Relaxed crystal structures

Sc8As4Se3 (C2/m), relaxed in r2SCAN+rVV10:
{"group": "C2/m", "cell": {"a": 10.804, "b": 10.817, "c": 7.64, "beta": 134.84}, "sites": [["Sc", "4g", 0, 0.2469, 0], ["Sc", "4h", 0, 0.2548, 0.5], ["Sc", "4i", 0.2477, 0, 0.489], ["Sc", "4i", 0.2518, 0, 0.0053], ["As", "2a", 0, 0, 0], ["As", "2d", 0, 0.5, 0.5], ["As", "4e", 0.25, 0.25, 0], ["Se", "2c", 0, 0, 0.5], ["Se", "4f", 0.25, 0.25, 0.5]]}

ZrCuSiAs (P4/nmm), relaxed in r2SCAN+rVV10:
{"group": "P4/nmm", "origin": 2, "cell": {"a": 3.642, "c": 9.66}, "sites": [["Zr", "2c", 0.25, 0.25, 0.2777], ["Cu", "2a", 0.75, 0.25, 0], ["Si", "2b", 0.75, 0.25, 0.5], ["As", "2c", 0.25, 0.25, 0.8244]]}

ZrTiAs (I4/mmm), relaxed in r2SCAN+rVV10:
{"group": "I4/mmm", "cell": {"a": 3.768, "c": 14.838}, "sites": [["Zr", "4e", 0, 0, 0.1792], ["Ti", "4c", 0, 0.5, 0], ["As", "4e", 0, 0, 0.3709]]}

ZrAs (Fm-3m), no spin, relaxed in r2SCAN+rVV10:
{"group": "Fm-3m", "cell": {"a": 5.443}, "sites": [["Zr", "4a", 0, 0, 0], ["As", "4b", 0.5, 0.5, 0.5]]}

ZrNi4As2 (P42/mnm), relaxed in r2SCAN+rVV10:
{"group": "P4_2/mnm", "cell": {"a": 7.012, "c": 3.71}, "sites": [["Zr", "2a", 0, 0, 0], ["Ni", "8i", 0.1555, 0.5898, 0], ["As", "4f", 0.283, 0.283, 0]]}

CeAsS (Pnma), relaxed in r2SCAN+rVV10:
{"group": "Pnma", "cell": {"a": 17.303, "b": 3.937, "c": 3.982}, "sites": [["Ce", "4c", 0.1455, 0.25, 0.2344], ["As", "4c", 0.0013, 0.25, 0.708], ["S", "4c", 0.3148, 0.25, 0.2386]]}

CePdAs (P63/mmc), relaxed in r2SCAN+rVV10:
{"group": "P6_3/mmc", "cell": {"a": 4.369, "c": 7.787}, "sites": [["Ce", "2a", 0, 0, 0], ["Pd", "2c", "1/3", "2/3", 0.25], ["As", "2d", "1/3", "2/3", 0.75]]}

Pt5ZnAs (P4/mmm), relaxed in r2SCAN+rVV10:
{"group": "P4/mmm", "cell": {"a": 3.908, "c": 7.099}, "sites": [["Pt", "1a", 0, 0, 0], ["Pt", "4i", 0, 0.5, 0.2762], ["Zn", "1c", 0.5, 0.5, 0], ["As", "1b", 0, 0, 0.5]]}

Zr6CoAs2 (P-62m), relaxed in r2SCAN+rVV10:
{"group": "P-62m", "cell": {"a": 7.489, "c": 3.555}, "sites": [["Zr", "3f", 0.4135, 0, 0], ["Zr", "3g", 0.7535, 0, 0.5], ["Co", "1a", 0, 0, 0], ["As", "2d", "1/3", "2/3", 0.5]]}

NbNiAs (Pnma), relaxed in r2SCAN+rVV10:
{"group": "Pnma", "cell": {"a": 6.294, "b": 3.693, "c": 7.233}, "sites": [["Nb", "4c", 0.0164, 0.25, 0.1643], ["Ni", "4c", 0.1616, 0.25, 0.575], ["As", "4c", 0.2903, 0.25, 0.8818]]}

ZrTiAs (Pnma), relaxed in r2SCAN+rVV10:
{"group": "Pnma", "cell": {"a": 6.89, "b": 3.655, "c": 8.385}, "sites": [["Zr", "4c", 0.0449, 0.25, 0.1668], ["Ti", "4c", 0.1316, 0.25, 0.5584], ["As", "4c", 0.2556, 0.25, 0.8598]]}

ZrTiAs (Pnma), no spin, relaxed in r2SCAN+rVV10:
{"group": "Pnma", "cell": {"a": 6.887, "b": 3.656, "c": 8.371}, "sites": [["Zr", "4c", 0.0445, 0.25, 0.1683], ["Ti", "4c", 0.1316, 0.25, 0.5593], ["As", "4c", 0.2562, 0.25, 0.8616]]}
